Relaxed structures: R-3m PtCoO2(0001) on P-3m1 MgO2H2(0001)

9 cells of PtCoO2(0001) on 7 of MgO2H2(0001), with [11-20] along [5-4-10]; the film is strained by −2.3% and −2.3% in the plane and +1.1% along its normal. The learned potential PET-MAD placed the film on the substrate, for up to three pairs of terminations. DFT then relaxed up to 6 Å on each side of the interface, with the rest of the substrate held and the rest of the film rigid, and the same atoms of each slab alone.

The interface (18 Co, 56 H, 28 Mg, 92 O and 18 Pt atoms), relaxed in r2SCAN+rVV10:
212
Lattice="-1.5599 8.1053 0 -6.2395 -5.4035 0 0 0 43.2" pbc="T T F"
H -6.228 -1.811 6.797
H -3.109 -1.811 6.797
H -4.668 0.891 6.797
H -1.549 0.891 6.797
H -6.228 3.593 6.797
H -3.109 3.593 6.797
H -1.549 6.295 6.797
O -6.234 -1.805 7.752
O -3.115 -1.805 7.752
O -4.675 0.896 7.752
O -1.555 0.896 7.752
O -6.234 3.598 7.752
O -3.115 3.598 7.752
O -1.555 6.3 7.752
Mg -4.675 -2.706 8.775
Mg -6.235 -0.004 8.775
Mg -3.115 -0.004 8.775
Mg -7.795 2.698 8.775
Mg -4.675 2.698 8.775
Mg -1.555 2.698 8.775
Mg -3.115 5.399 8.775
O -6.233 -3.607 9.822
O -4.673 -0.906 9.822
O -1.553 -0.906 9.822
O -6.233 1.796 9.822
O -3.113 1.796 9.822
O -4.673 4.498 9.822
O -1.553 4.498 9.822
H -6.237 -3.605 10.781
H -4.678 -0.904 10.781
H -1.558 -0.904 10.781
H -6.237 1.798 10.781
H -3.118 1.798 10.781
H -4.678 4.5 10.781
H -1.558 4.5 10.781
H -6.239 -1.801 11.402
H -3.12 -1.801 11.402
H -4.68 0.901 11.402
H -1.56 0.901 11.402
H -6.239 3.602 11.402
H -3.12 3.602 11.402
H -1.56 6.304 11.402
O -6.239 -1.801 12.366
O -3.12 -1.801 12.366
O -4.68 0.901 12.366
O -1.56 0.901 12.366
O -6.239 3.602 12.366
O -3.12 3.602 12.366
O -1.56 6.304 12.366
Mg -4.68 -2.702 13.404
Mg -6.239 0 13.404
Mg -3.12 0 13.404
Mg 0 0 13.404
Mg -4.68 2.702 13.404
Mg -1.56 2.702 13.404
Mg -3.12 5.404 13.404
O -6.239 -3.602 14.442
O -4.68 -0.901 14.442
O -1.56 -0.901 14.442
O -6.239 1.801 14.442
O -3.12 1.801 14.442
O -4.68 4.503 14.442
O -1.56 4.503 14.442
H -6.239 -3.602 15.407
H -4.68 -0.901 15.407
H -1.56 -0.901 15.407
H -6.239 1.801 15.407
H -3.12 1.801 15.407
H -4.68 4.503 15.407
H -1.56 4.503 15.407
H -6.239 -1.801 15.975
H -3.12 -1.801 15.975
H -4.68 0.901 15.975
H -1.56 0.901 15.975
H -6.239 3.602 15.975
H -3.12 3.602 15.975
H -1.56 6.304 15.975
O -6.239 -1.801 16.94
O -3.12 -1.801 16.94
O -4.68 0.901 16.94
O -1.56 0.901 16.94
O -6.239 3.602 16.94
O -3.12 3.602 16.94
O -1.56 6.304 16.94
Mg -4.68 -2.702 17.978
Mg -6.239 0 17.978
Mg -3.12 0 17.978
Mg 0 0 17.978
Mg -4.68 2.702 17.978
Mg -1.56 2.702 17.978
Mg -3.12 5.404 17.978
O -6.239 -3.602 19.016
O -4.68 -0.901 19.016
O -1.56 -0.901 19.016
O -6.239 1.801 19.016
O -3.12 1.801 19.016
O -4.68 4.503 19.016
O -1.56 4.503 19.016
H -6.239 -3.58 19.977
H -4.694 -0.898 19.977
H -1.598 -0.922 19.976
H -6.209 1.791 19.977
H -3.084 1.791 19.977
H -4.687 4.475 19.977
H -1.569 4.549 19.976
H -6.272 -1.792 20.561
H -3.155 -1.83 20.557
H -4.651 0.907 20.552
H -1.51 0.868 20.584
H -6.286 3.585 20.584
H -3.107 3.593 20.571
H -1.56 6.382 20.579
O -6.251 -1.798 21.523
O -3.129 -1.804 21.517
O -4.682 0.905 21.513
O -1.556 0.898 21.543
O -6.255 3.602 21.545
O -3.124 3.603 21.532
O -1.565 6.32 21.539
Mg -4.686 -2.702 22.609
Mg -6.239 0.002 22.597
Mg -3.124 -0.007 22.596
Mg -4.678 2.697 22.607
Mg -1.564 2.703 22.619
Mg -3.124 5.4 22.601
Mg -1.562 8.102 22.674
O -6.24 -3.593 23.611
O -4.679 -0.905 23.583
O -1.577 -0.919 23.605
O -6.222 1.786 23.605
O -3.12 1.788 23.593
O -4.679 4.497 23.592
O -1.557 4.506 23.594
H -6.288 -3.513 24.568
H -1.653 -1.001 24.562
H -4.713 -0.887 24.55
H -3.089 1.708 24.553
H -6.111 1.791 24.563
H -4.72 4.496 24.553
H -1.539 4.593 24.553
O -4.342 -3.518 26.382
O -2.263 -1.716 26.378
O -4.864 -0.816 26.385
O -0.185 0.084 26.387
O -2.788 0.987 26.382
O -5.387 1.884 26.382
O -0.704 2.784 26.38
O -3.306 3.687 26.384
O -1.226 5.483 26.379
Co -5.903 -3.82 27.315
Co -3.823 -2.017 27.314
Co -6.425 -1.119 27.314
Co -1.745 -0.214 27.314
Co -4.346 0.685 27.317
Co -6.947 1.584 27.314
Co -2.265 2.487 27.312
Co -4.865 3.386 27.313
Co -2.785 5.187 27.311
O -5.382 -2.317 28.34
O -3.305 -0.514 28.341
O -5.906 0.384 28.34
O -1.224 1.288 28.34
O -3.824 2.187 28.34
O -6.424 3.084 28.341
O -1.745 3.987 28.339
O -4.344 4.888 28.339
O -2.267 6.689 28.34
Pt -5.383 -2.315 30.323
Pt -3.305 -0.513 30.323
Pt -5.905 0.386 30.323
Pt -1.224 1.288 30.323
Pt -3.825 2.188 30.323
Pt -6.425 3.087 30.323
Pt -1.745 3.989 30.323
Pt -4.344 4.889 30.323
Pt -2.265 6.691 30.323
O -5.384 -2.314 32.336
O -3.304 -0.513 32.336
O -5.904 0.388 32.336
O -1.225 1.289 32.336
O -3.824 2.189 32.336
O -6.424 3.09 32.336
O -1.745 3.99 32.336
O -4.344 4.891 32.336
O -2.265 6.692 32.336
Co -4.345 -3.515 33.335
Co -2.265 -1.714 33.335
Co -4.865 -0.813 33.335
Co -0.186 0.087 33.335
Co -2.785 0.988 33.335
Co -5.385 1.889 33.335
Co -0.706 2.789 33.335
Co -3.305 3.69 33.335
Co -1.226 5.491 33.335
O -5.905 -3.815 34.296
O -3.825 -2.014 34.296
O -6.425 -1.113 34.296
O -1.745 -0.212 34.296
O -4.345 0.688 34.296
O -6.945 1.589 34.296
O -2.265 2.489 34.296
O -4.865 3.39 34.296
O -2.785 5.191 34.296
Pt -5.903 -3.785 36.459
Pt -3.823 -1.984 36.459
Pt -6.423 -1.083 36.459
Pt -1.743 -0.183 36.459
Pt -4.343 0.718 36.459
Pt -6.943 1.619 36.459
Pt -2.263 2.519 36.459
Pt -4.863 3.42 36.459
Pt -2.783 5.221 36.459

The strained slab of R-3m PtCoO2(0001) alone (18 Co, 36 O and 18 Pt atoms), relaxed in r2SCAN+rVV10:
72
Lattice="-1.5599 8.1053 0 -6.2395 -5.4035 0 0 0 23.04" pbc="T T F"
O -4.349 -3.52 6.47
O -2.27 -1.718 6.47
O -4.869 -0.818 6.47
O -0.19 0.083 6.47
O -2.789 0.983 6.47
O -5.389 1.884 6.47
O -0.71 2.784 6.47
O -3.309 3.685 6.47
O -1.23 5.486 6.47
Co -5.909 -3.82 7.378
Co -3.829 -2.019 7.378
Co -6.429 -1.118 7.378
Co -1.749 -0.217 7.378
Co -4.349 0.683 7.378
Co -6.949 1.584 7.378
Co -2.269 2.484 7.378
Co -4.869 3.385 7.378
Co -2.79 5.186 7.378
O -5.389 -2.318 8.414
O -3.309 -0.517 8.413
O -5.909 0.384 8.414
O -1.229 1.284 8.414
O -3.829 2.185 8.413
O -6.429 3.085 8.414
O -1.749 3.986 8.414
O -4.349 4.886 8.414
O -2.269 6.688 8.414
Pt -5.389 -2.318 10.397
Pt -3.309 -0.516 10.397
Pt -5.909 0.384 10.397
Pt -1.229 1.285 10.397
Pt -3.829 2.185 10.397
Pt -6.428 3.086 10.397
Pt -1.749 3.987 10.397
Pt -4.349 4.887 10.397
Pt -2.269 6.688 10.397
O -5.391 -2.32 12.409
O -3.311 -0.519 12.409
O -5.911 0.382 12.409
O -1.231 1.282 12.409
O -3.831 2.183 12.409
O -6.431 3.083 12.409
O -1.751 3.984 12.409
O -4.351 4.885 12.409
O -2.271 6.686 12.409
Co -4.352 -3.521 13.407
Co -2.272 -1.72 13.407
Co -4.872 -0.819 13.407
Co -0.192 0.081 13.407
Co -2.792 0.982 13.407
Co -5.392 1.882 13.407
Co -0.712 2.783 13.407
Co -3.312 3.684 13.407
Co -1.232 5.485 13.407
O -5.911 -3.821 14.369
O -3.831 -2.02 14.369
O -6.431 -1.119 14.369
O -1.751 -0.219 14.369
O -4.351 0.682 14.369
O -6.951 1.582 14.369
O -2.272 2.483 14.369
O -4.871 3.384 14.369
O -2.791 5.185 14.369
Pt -5.909 -3.791 16.532
Pt -3.83 -1.99 16.532
Pt -6.429 -1.089 16.532
Pt -1.75 -0.189 16.532
Pt -4.35 0.712 16.532
Pt -6.949 1.612 16.532
Pt -2.27 2.513 16.532
Pt -4.869 3.414 16.532
Pt -2.79 5.215 16.532

The interface (18 Co, 56 H, 28 Mg, 92 O and 18 Pt atoms), relaxed in r2SCAN+rVV10:
212
Lattice="-1.5599 8.1053 0 -6.2395 -5.4035 0 0 0 43.2" pbc="T T F"
H -6.228 -1.811 6.64
H -3.109 -1.811 6.64
H -4.668 0.891 6.64
H -1.549 0.891 6.64
H -6.228 3.593 6.64
H -3.109 3.593 6.64
H -1.549 6.295 6.64
O -6.234 -1.805 7.595
O -3.115 -1.805 7.595
O -4.675 0.896 7.595
O -1.555 0.896 7.595
O -6.234 3.598 7.595
O -3.115 3.598 7.595
O -1.555 6.3 7.595
Mg -4.675 -2.706 8.618
Mg -6.235 -0.004 8.618
Mg -3.115 -0.004 8.618
Mg -7.795 2.698 8.618
Mg -4.675 2.698 8.618
Mg -1.555 2.698 8.618
Mg -3.115 5.399 8.618
O -6.233 -3.607 9.665
O -4.673 -0.906 9.665
O -1.553 -0.906 9.665
O -6.233 1.796 9.665
O -3.113 1.796 9.665
O -4.673 4.498 9.665
O -1.553 4.498 9.665
H -6.237 -3.605 10.624
H -4.678 -0.904 10.624
H -1.558 -0.904 10.624
H -6.237 1.798 10.624
H -3.118 1.798 10.624
H -4.678 4.5 10.624
H -1.558 4.5 10.624
H -6.239 -1.801 11.245
H -3.12 -1.801 11.245
H -4.68 0.901 11.245
H -1.56 0.901 11.245
H -6.239 3.602 11.245
H -3.12 3.602 11.245
H -1.56 6.304 11.245
O -6.239 -1.801 12.21
O -3.12 -1.801 12.21
O -4.68 0.901 12.21
O -1.56 0.901 12.21
O -6.239 3.602 12.21
O -3.12 3.602 12.21
O -1.56 6.304 12.21
Mg -4.68 -2.702 13.247
Mg -6.239 0 13.247
Mg -3.12 0 13.247
Mg 0 0 13.247
Mg -4.68 2.702 13.247
Mg -1.56 2.702 13.247
Mg -3.12 5.404 13.247
O -6.239 -3.602 14.285
O -4.68 -0.901 14.285
O -1.56 -0.901 14.285
O -6.239 1.801 14.285
O -3.12 1.801 14.285
O -4.68 4.503 14.285
O -1.56 4.503 14.285
H -6.239 -3.602 15.25
H -4.68 -0.901 15.25
H -1.56 -0.901 15.25
H -6.239 1.801 15.25
H -3.12 1.801 15.25
H -4.68 4.503 15.25
H -1.56 4.503 15.25
H -6.239 -1.801 15.818
H -3.12 -1.801 15.818
H -4.68 0.901 15.818
H -1.56 0.901 15.818
H -6.239 3.602 15.818
H -3.12 3.602 15.818
H -1.56 6.304 15.818
O -6.239 -1.801 16.783
O -3.12 -1.801 16.783
O -4.68 0.901 16.783
O -1.56 0.901 16.783
O -6.239 3.602 16.783
O -3.12 3.602 16.783
O -1.56 6.304 16.783
Mg -4.68 -2.702 17.821
Mg -6.239 0 17.821
Mg -3.12 0 17.821
Mg 0 0 17.821
Mg -4.68 2.702 17.821
Mg -1.56 2.702 17.821
Mg -3.12 5.404 17.821
O -6.239 -3.602 18.859
O -4.68 -0.901 18.859
O -1.56 -0.901 18.859
O -6.239 1.801 18.859
O -3.12 1.801 18.859
O -4.68 4.503 18.859
O -1.56 4.503 18.859
H -6.259 -3.588 19.82
H -4.669 -0.907 19.82
H -1.571 -0.911 19.82
H -6.233 1.812 19.82
H -3.12 1.803 19.82
H -4.685 4.484 19.82
H -1.544 4.514 19.82
H -6.225 -1.795 20.443
H -3.131 -1.831 20.442
H -4.69 0.879 20.428
H -1.554 0.884 20.445
H -6.287 3.622 20.446
H -3.094 3.623 20.426
H -1.551 6.322 20.46
O -6.238 -1.801 21.404
O -3.127 -1.811 21.403
O -4.685 0.895 21.39
O -1.562 0.898 21.406
O -6.254 3.607 21.406
O -3.114 3.607 21.387
O -1.556 6.307 21.421
Mg -3.128 -0.002 22.443
Mg -4.68 2.702 22.4
Mg -1.566 2.699 22.437
Mg -4.681 -2.705 22.465
Mg -6.237 0.005 22.458
Mg -0.008 0.001 22.482
Mg -3.117 5.397 22.454
O -6.242 -3.597 23.488
O -4.683 -0.899 23.475
O -1.576 -0.908 23.452
O -6.231 1.809 23.48
O -3.129 1.804 23.454
O -4.677 4.494 23.469
O -1.556 4.491 23.478
H -6.371 -3.497 24.44
H -4.715 -0.958 24.438
H -1.702 -0.995 24.41
H -3.235 1.817 24.413
H -6.114 1.991 24.421
H -4.617 4.349 24.421
H -1.395 4.457 24.43
Pt -6.095 -1.679 26.54
Pt -4.532 2.821 26.527
Pt -5.561 -4.382 26.566
Pt -3.497 -2.572 26.567
Pt -1.406 -0.765 26.564
Pt -4.008 0.133 26.559
Pt -6.612 1.012 26.57
Pt -1.93 1.929 26.558
Pt -2.469 4.623 26.566
O -5.569 -4.363 28.662
O -3.488 -2.562 28.662
O -6.088 -1.662 28.673
O -1.409 -0.761 28.674
O -4.009 0.139 28.666
O -6.609 1.041 28.659
O -1.929 1.94 28.666
O -4.528 2.842 28.677
O -2.448 4.643 28.662
Co -5.049 -2.861 29.652
Co -2.968 -1.06 29.653
Co -5.568 -0.162 29.652
Co -0.889 0.74 29.654
Co -3.489 1.642 29.654
Co -6.086 2.542 29.652
Co -1.407 3.442 29.652
Co -4.009 4.341 29.653
Co -1.929 6.144 29.652
O -6.608 -3.162 30.655
O -4.53 -1.362 30.655
O -7.128 -0.461 30.655
O -2.448 0.438 30.656
O -5.049 1.341 30.656
O -7.649 2.239 30.655
O -2.969 3.142 30.656
O -5.568 4.041 30.655
O -3.487 5.844 30.655
Pt -6.607 -3.161 32.669
Pt -4.527 -1.36 32.669
Pt -7.127 -0.459 32.669
Pt -2.448 0.442 32.669
Pt -5.047 1.342 32.669
Pt -7.647 2.243 32.669
Pt -2.968 3.143 32.669
Pt -5.567 4.044 32.669
Pt -3.487 5.845 32.669
O -6.605 -3.157 34.636
O -4.525 -1.356 34.636
O -7.125 -0.456 34.636
O -2.445 0.445 34.636
O -5.045 1.346 34.636
O -7.645 2.246 34.636
O -2.965 3.147 34.636
O -5.565 4.047 34.636
O -3.485 5.848 34.636
Co -5.566 -4.359 35.667
Co -3.486 -2.558 35.667
Co -6.086 -1.657 35.667
Co -1.406 -0.757 35.667
Co -4.006 0.144 35.667
Co -6.606 1.044 35.667
Co -1.926 1.945 35.667
Co -4.526 2.846 35.667
Co -2.446 4.647 35.667
O -5.046 -2.858 36.565
O -2.966 -1.057 36.565
O -5.566 -0.156 36.565
O -0.886 0.744 36.565
O -3.486 1.645 36.565
O -6.086 2.545 36.565
O -1.406 3.446 36.565
O -4.006 4.346 36.565
O -1.926 6.148 36.565

The strained slab of R-3m PtCoO2(0001) alone (18 Co, 36 O and 18 Pt atoms), relaxed in r2SCAN+rVV10:
72
Lattice="-1.5599 8.1053 0 -6.2395 -5.4035 0 0 0 23.04" pbc="T T F"
Pt -5.582 -4.391 6.531
Pt -3.503 -2.59 6.531
Pt -6.103 -1.69 6.531
Pt -1.423 -0.789 6.531
Pt -4.023 0.112 6.531
Pt -6.622 1.012 6.531
Pt -1.943 1.913 6.531
Pt -4.543 2.813 6.531
Pt -2.463 4.614 6.531
O -5.576 -4.374 8.628
O -3.496 -2.573 8.628
O -6.096 -1.672 8.628
O -1.416 -0.772 8.628
O -4.016 0.129 8.628
O -6.616 1.029 8.628
O -1.936 1.93 8.628
O -4.536 2.831 8.628
O -2.456 4.632 8.628
Co -5.056 -2.873 9.615
Co -2.976 -1.071 9.615
Co -5.576 -0.171 9.615
Co -0.896 0.73 9.615
Co -3.496 1.63 9.614
Co -6.096 2.531 9.615
Co -1.416 3.432 9.615
Co -4.016 4.332 9.615
Co -1.936 6.133 9.615
O -6.616 -3.174 10.619
O -4.536 -1.373 10.619
O -7.136 -0.472 10.619
O -2.456 0.428 10.619
O -5.056 1.329 10.619
O -7.656 2.229 10.619
O -2.977 3.13 10.619
O -5.576 4.031 10.619
O -3.496 5.832 10.619
Pt -6.615 -3.173 12.631
Pt -4.535 -1.372 12.631
Pt -7.135 -0.471 12.631
Pt -2.456 0.429 12.631
Pt -5.056 1.33 12.631
Pt -7.655 2.23 12.631
Pt -2.976 3.131 12.631
Pt -5.575 4.031 12.631
Pt -3.496 5.833 12.631
O -6.613 -3.17 14.599
O -4.533 -1.369 14.599
O -7.133 -0.468 14.599
O -2.453 0.433 14.599
O -5.053 1.333 14.599
O -7.653 2.234 14.599
O -2.973 3.134 14.599
O -5.573 4.035 14.599
O -3.493 5.836 14.599
Co -5.574 -4.372 15.63
Co -3.494 -2.57 15.63
Co -6.094 -1.67 15.63
Co -1.414 -0.769 15.63
Co -4.014 0.131 15.63
Co -6.614 1.032 15.63
Co -1.934 1.932 15.63
Co -4.534 2.833 15.63
Co -2.454 4.634 15.63
O -5.054 -2.871 16.528
O -2.974 -1.069 16.528
O -5.574 -0.169 16.528
O -0.894 0.732 16.528
O -3.494 1.632 16.528
O -6.094 2.533 16.528
O -1.414 3.433 16.528
O -4.014 4.334 16.528
O -1.934 6.135 16.528
